Relaxed structures: P63/mmc Ti(10-11) on P4/mmm FePt(101)

3 cells of Ti(10-11) on 4 of FePt(101), with [01-1-1] along [1-2-1]; the film is strained by +4.8% and +3.2% in the plane and −3.9% along its normal. The learned potential PET-MAD placed the film on the substrate, for up to three pairs of terminations. DFT then relaxed up to 6 Å on each side of the interface, with the rest of the substrate held and the rest of the film rigid, and the same atoms of each slab alone.

The strained slab of P63/mmc Ti(10-11) alone (Ti36), relaxed in r2SCAN+rVV10:
36
Lattice="5.4544 4.6038 0 -5.4544 4.6038 0 0 0 24" pbc="T T F"
Ti -0.726 1.354 6.507
Ti -0.726 4.423 6.507
Ti -0.726 7.492 6.507
Ti -3.098 2.883 6.986
Ti 2.357 4.418 6.986
Ti -3.098 5.952 6.986
Ti 0.515 2.886 8.531
Ti -4.939 4.421 8.531
Ti 0.515 5.955 8.531
Ti -1.92 4.417 9.019
Ti 3.534 5.952 9.019
Ti -1.92 7.487 9.019
Ti 1.848 4.418 10.7
Ti -3.606 5.952 10.7
Ti 1.848 7.487 10.7
Ti -0.625 2.884 11.143
Ti 4.83 4.418 11.143
Ti -0.625 5.953 11.143
Ti 3.114 2.883 12.851
Ti -2.341 4.418 12.851
Ti 3.114 5.952 12.851
Ti 0.636 1.352 13.293
Ti 0.636 4.421 13.293
Ti 0.636 7.49 13.293
Ti -1.069 2.882 14.98
Ti 4.386 4.417 14.98
Ti -1.068 5.952 14.98
Ti 1.968 2.893 15.455
Ti -3.486 4.428 15.455
Ti 1.968 5.963 15.455
Ti 0.123 1.352 16.96
Ti 0.123 4.421 16.96
Ti 0.123 7.491 16.96
Ti -2.341 2.895 17.418
Ti 3.114 4.43 17.418
Ti -2.341 5.964 17.418
